Relaxed surfaces of Pd13Al2 (P-1)

Miller indices refer to the conventional cell with roughly a = 6.0 Å, b = 6.2 Å, c = 6.7 Å, alpha = 68.0°, beta = 70.2°, gamma = 83.8°. A slab's termination, or an adsorbate's site, needn't be the most stable one. Unless it was free, the lattice is the bulk crystal's, which may come from another functional.

A (221) slab (10 Al and 65 Pd atoms), relaxed in PBEsol:
75
Lattice="8.1378 0 0 -3.8125 11.893 0 0 0 23.3415" pbc="T T F"
Pd 5.267 0.046 7.221
Pd 1.297 2.423 7.207
Pd 6.718 2.387 7.175
Pd 4.003 2.45 7.2
Pd -0.025 4.834 7.176
Pd 2.69 4.827 7.234
Pd -1.374 7.201 7.177
Pd 1.333 7.23 7.185
Pd 4.076 7.182 7.197
Pd 2.759 9.563 7.2
Pd -0.128 9.685 7.176
Pd -3.765 11.827 7.151
Pd 5.454 4.776 7.313
Al 2.635 0.179 7.391
Al -2.746 9.444 7.385
Pd 1.174 0.896 9.435
Pd 6.617 0.881 9.442
Al 5.261 3.135 9.377
Pd -0.232 3.322 9.42
Pd 1.256 5.614 9.439
Al -1.353 5.739 9.363
Pd -0.024 8.032 9.438
Pd 2.675 7.974 9.43
Pd -1.348 10.403 9.428
Pd 4.086 10.393 9.434
Pd 3.92 0.85 9.464
Pd 2.615 3.243 9.457
Pd 4.111 5.562 9.47
Pd 5.406 7.98 9.459
Pd 1.422 10.36 9.526
Pd 6.572 4.106 11.58
Pd -0.132 6.404 11.648
Al 1.243 8.699 11.65
Pd 3.893 8.89 11.641
Pd -0.203 1.731 11.693
Pd 2.501 1.663 11.659
Pd 5.228 1.707 11.677
Pd 3.901 4.068 11.671
Pd 2.574 6.429 11.665
Pd 5.302 6.473 11.683
Pd -1.398 8.821 11.686
Pd 0.097 11.139 11.7
Pd -2.749 11.207 11.656
Al 2.747 11.33 11.692
Pd 1.231 4.03 11.761
Pd 2.568 9.669 13.815
Pd 7.827 0.104 13.903
Pd 2.396 0.156 13.882
Pd 5.128 0.162 13.912
Pd 6.546 2.522 13.902
Pd 3.692 2.574 13.871
Pd -0.103 4.814 13.922
Pd 5.187 4.893 13.885
Pd -1.509 7.239 13.906
Pd 1.185 7.255 13.899
Pd 3.883 7.286 13.877
Pd -2.8 9.625 13.913
Pd -0.096 9.636 13.907
Al 1.017 2.397 13.978
Al 2.541 5 13.965
Pd 2.349 3.359 16.028
Al 5.168 7.956 15.951
Al -1.402 10.585 15.957
Pd 3.727 0.953 16.145
Pd 5.112 3.309 16.108
Pd -1.632 5.712 16.134
Pd 3.799 5.685 16.142
Pd 2.535 8.09 16.12
Pd 1.231 10.466 16.142
Pd 1.039 0.934 16.164
Pd 6.469 0.906 16.157
Pd -0.31 3.302 16.165
Pd 1.085 5.748 16.166
Pd -0.383 8.202 16.19
Pd 4.118 10.344 16.166

A (113) slab (10 Al and 65 Pd atoms), relaxed in PBEsol:
75
Lattice="8.1378 0 0 3.9012 11.8717 0 0 0 23.4288" pbc="T T F"
Pd 0.166 0.095 7.209
Pd 5.615 0.069 7.246
Pd 1.467 2.434 7.242
Pd 4.287 2.422 7.24
Pd 2.832 4.814 7.246
Pd 8.246 4.791 7.18
Pd 4.179 7.223 7.244
Pd 6.869 7.191 7.183
Pd 5.562 4.817 7.251
Pd 9.598 7.178 7.251
Al 5.424 9.52 7.29
Pd 8.064 9.573 7.32
Pd 10.948 9.576 7.264
Pd 6.731 11.85 7.323
Al 6.94 2.457 7.449
Al 9.619 5.595 9.301
Pd 5.614 8.055 9.424
Pd 4.285 10.39 9.431
Pd 1.584 0.913 9.523
Pd 4.296 0.872 9.493
Pd 7.012 0.881 9.495
Pd 2.912 3.266 9.459
Pd 5.63 3.276 9.503
Pd 8.349 3.292 9.504
Pd 6.984 5.641 9.466
Pd 4.148 5.655 9.537
Pd 2.827 7.954 9.526
Pd 8.294 7.993 9.466
Pd 9.582 10.366 9.493
Al 6.961 10.439 9.579
Al 5.659 1.664 11.631
Pd 8.475 6.425 11.635
Pd 3.012 1.722 11.727
Pd 1.648 4.13 11.668
Pd 4.325 4.075 11.714
Pd 5.639 6.429 11.702
Pd 4.262 8.808 11.679
Pd 6.968 8.823 11.696
Pd 9.687 8.829 11.726
Pd 5.584 11.199 11.733
Pd 8.29 11.214 11.75
Pd 11.002 11.193 11.703
Pd 8.313 1.725 11.794
Pd 7.002 4.02 11.761
Al 2.992 6.486 11.798
Al 5.591 9.583 13.85
Pd 5.824 0.196 13.902
Pd 4.503 2.495 13.891
Pd 3.021 4.875 13.926
Pd 8.439 4.858 13.925
Pd 7.067 7.238 13.905
Pd 4.355 7.279 13.936
Pd 9.777 7.269 13.934
Pd 11.107 9.656 13.936
Pd 3.037 0.095 14.005
Pd 0.356 0.157 13.963
Pd 1.667 2.509 13.963
Pd 5.739 4.884 13.97
Pd 8.267 9.632 13.998
Al 7.169 2.555 14.128
Al 9.848 5.693 15.98
Pd 5.821 8.172 16.106
Pd 4.488 10.449 16.109
Al 7.128 10.502 16.139
Pd 4.471 0.927 16.185
Pd 1.781 0.959 16.246
Pd 7.191 0.972 16.178
Pd 3.089 3.333 16.178
Pd 5.819 3.336 16.183
Pd 8.542 3.36 16.249
Pd 4.364 5.728 16.189
Pd 7.183 5.717 16.187
Pd 3.036 8.081 16.183
Pd 8.484 8.055 16.22
Pd 9.742 10.446 16.165

A (-211) slab (10 Al and 65 Pd atoms), relaxed in PBEsol:
75
Lattice="7.2117 0 0 -2.3598 13.4252 0 0 0 23.3917" pbc="T T F"
Pd 1.511 0.371 7.241
Pd 6.184 1.294 7.22
Pd 3.542 2.153 7.237
Pd 5.676 3.943 7.201
Pd 3.087 4.801 7.18
Pd 0.545 5.727 7.195
Pd 0.147 8.397 7.215
Pd 2.247 10.177 7.212
Pd 1.715 12.876 7.243
Al 5.279 6.554 7.289
Pd 2.788 7.451 7.306
Pd 4.803 9.168 7.324
Pd -0.328 11.085 7.279
Pd 4.305 11.986 7.266
Al 1.018 3.048 7.414
Al 1.215 11.398 9.313
Pd 4.594 5.248 9.408
Pd -0.589 7.007 9.421
Pd 3.042 0.623 9.523
Pd 0.481 1.589 9.466
Pd 5.118 2.502 9.493
Pd 2.547 3.392 9.457
Pd -0.051 4.298 9.459
Pd 2.03 6.083 9.466
Pd 1.613 8.772 9.474
Pd -0.943 9.672 9.49
Pd 3.696 10.549 9.482
Pd 3.241 13.238 9.452
Al 4.087 7.934 9.563
Pd -1.324 12.314 9.55
Al 6.662 2.801 11.593
Pd 2.509 11.818 11.624
Pd 7.072 0.157 11.703
Pd 4.514 1.05 11.696
Pd 1.955 1.944 11.689
Pd 1.496 4.614 11.668
Pd 6.144 5.463 11.719
Pd 3.59 6.412 11.659
Pd 1.018 7.318 11.718
Pd 5.649 8.208 11.674
Pd 3.077 9.114 11.733
Pd 0.524 10.063 11.673
Pd 5.172 10.912 11.724
Pd 4.158 3.708 11.767
Al 0.006 12.725 11.799
Pd 0.779 3.212 13.842
Al 2.581 7.592 13.829
Pd 1.335 0.511 13.926
Pd 5.985 1.478 13.869
Pd 3.426 2.288 13.94
Pd 2.971 4.977 13.909
Pd 0.399 5.854 13.902
Pd 5.054 6.754 13.918
Pd 4.638 9.443 13.925
Pd -0.493 11.228 13.932
Pd 4.121 12.134 13.935
Pd 1.549 13.024 13.899
Pd 0.044 8.519 13.971
Pd 2.073 10.278 13.984
Al 5.452 4.128 14.079
Al -1.562 12.478 15.977
Pd 4.953 2.65 16.149
Pd 2.362 3.54 16.125
Pd -0.216 4.441 16.113
Pd 1.865 6.358 16.068
Pd 3.88 8.075 16.086
Al 1.388 8.972 16.102
Pd 2.843 0.807 16.172
Pd 0.305 1.729 16.151
Pd 4.421 5.349 16.179
Pd -0.691 7.129 16.176
Pd -1.09 9.799 16.196
Pd 3.58 10.725 16.212
Pd 0.992 11.583 16.191
Pd 3.125 13.373 16.155

A (1-21) slab (10 Al and 65 Pd atoms), relaxed in PBEsol:
75
Lattice="7.2892 0 0 -2.8082 13.3386 0 0 0 23.3946" pbc="T T F"
Pd 4.653 0.902 7.222
Pd 2.022 1.802 7.246
Pd 4.114 3.581 7.232
Pd 1.545 4.638 7.204
Pd 5.558 7.975 7.244
Pd 2.881 8.661 7.229
Pd 4.999 10.629 7.248
Pd -2.806 13.333 7.211
Pd 6.714 2.626 7.345
Pd -1.102 5.334 7.268
Pd 0.341 9.751 7.264
Pd 2.399 11.522 7.283
Pd -0.205 12.434 7.265
Al 0.769 7.164 7.44
Al 3.662 6.187 7.467
Al 0.632 1.468 9.39
Al 5.063 2.448 9.382
Pd 2.538 3.317 9.438
Pd 2.961 13.153 9.424
Pd 3.157 0.634 9.458
Pd -0.077 4.109 9.488
Pd 4.62 5.065 9.514
Pd 1.983 5.994 9.46
Pd -0.639 6.854 9.527
Pd 4.057 7.744 9.522
Pd 1.424 8.641 9.506
Pd -1.205 9.535 9.491
Pd 3.449 10.402 9.5
Pd -1.75 12.196 9.48
Pd 0.851 11.265 9.61
Pd 6.309 1.356 11.51
Pd 3.697 2.2 11.629
Pd 1.61 0.415 11.657
Pd 1.062 3.075 11.674
Pd 5.703 3.97 11.697
Pd 3.055 4.866 11.72
Pd 2.507 7.525 11.738
Pd -0.089 8.478 11.7
Pd 4.6 9.305 11.722
Al 2.078 10.16 11.723
Al -0.77 11.119 11.672
Pd 3.997 11.974 11.672
Pd 1.398 12.801 11.694
Pd 0.42 5.741 11.766
Pd 5.097 6.584 11.884
Pd 0.458 10.014 13.785
Pd 0.059 0.196 13.872
Pd 4.756 1.086 13.867
Pd 2.133 1.947 13.935
Pd -0.503 2.876 13.881
Pd 4.194 3.832 13.907
Pd 0.96 7.306 13.936
Pd 3.059 9.084 13.914
Pd -2.14 10.877 13.895
Pd 2.513 11.744 13.904
Pd -0.115 12.639 13.889
Pd 1.579 4.624 13.957
Al -0.946 5.492 14.013
Al 3.485 6.472 14.004
Pd -1.653 8.127 13.971
Al 0.455 1.754 15.928
Al 3.348 0.777 15.954
Pd 4.692 5.314 16.05
Pd 5.219 2.607 16.127
Pd 2.095 6.139 16.149
Pd 1.514 8.845 16.13
Pd -1.091 9.757 16.112
Pd 3.599 10.65 16.147
Pd 0.968 11.528 16.13
Pd 2.572 3.302 16.19
Pd 0.003 4.359 16.162
Pd -0.536 7.039 16.173
Pd 4.115 7.946 16.184
Pd -1.572 12.618 16.165
Pd 3.04 13.304 16.15
